Relaxed structures from a DFT study of a free-standing (101) film of 4 cation layers cut from polar orthorhombic (Pca21) Hf0.5Zr0.5O2; polar axis c, Hf and Zr in alternate planes, bare

They can include metastable forms, forms that only their symmetry keeps from distorting, and reference structures, such as a clean host or a free molecule. Many lattices were held, and may come from another functional. Learned potentials proposed many of the starting structures, and made any amorphous part.

A film (4 Hf, 16 O and 4 Zr atoms), relaxed in r2SCAN+rVV10:
24
Lattice="5.0387 0 0 0 7.3042 0 0 0 20.3" pbc="T T F"
O 4.653 2.957 6.982
O 2.186 2.047 7.153
O 2.455 5.737 7.168
Hf 1.431 0.189 7.465
Zr 1.106 4.088 7.552
O 0.022 5.957 7.58
Zr 3.711 2.226 8.626
O 0.3 1.007 8.898
O 2.717 0.202 8.987
O 2.509 3.925 9.028
Hf 3.677 5.624 9.038
O 0.001 3.964 9.377
O 2.789 2.071 10.665
O 4.705 6.485 10.656
Zr 1.369 0.339 10.77
O 2.352 5.653 10.819
Hf 1.48 3.777 11.154
O 0.336 2.042 11.449
O 2.339 0.333 12.497
Hf 3.703 1.835 12.505
O 0.283 4.601 12.48
Zr 3.839 5.879 12.469
O 2.839 3.68 12.732
O 4.634 0.164 13.318

A film (4 Hf, 16 O and 4 Zr atoms), relaxed in r2SCAN+rVV10:
24
Lattice="5.0387 0 0 0 7.3042 0 0 0 21.4" pbc="T T F"
O 1.927 5.945 6.981
O 4.616 3.258 7.837
O 2.171 2.073 7.881
Zr 1.264 4.24 7.878
Hf 1.379 0.2 8.132
O 0.158 5.894 8.739
Zr 3.668 2.364 9.402
O 2.464 4.2 9.455
O 2.635 0.001 9.633
O 0.187 1.07 9.614
Hf 3.803 5.57 10.153
O 4.824 3.875 10.583
Zr 1.314 0.348 11.42
O 2.629 2.121 11.352
O 2.277 5.532 11.704
O 4.605 6.596 11.725
Hf 1.25 3.756 12.133
O 0.249 1.928 12.381
O 2.195 0.282 13.179
Hf 3.559 1.76 13.324
O 0.139 4.626 13.488
Zr 3.647 5.868 13.48
O 2.692 3.548 13.648
O 4.278 0.156 14.419
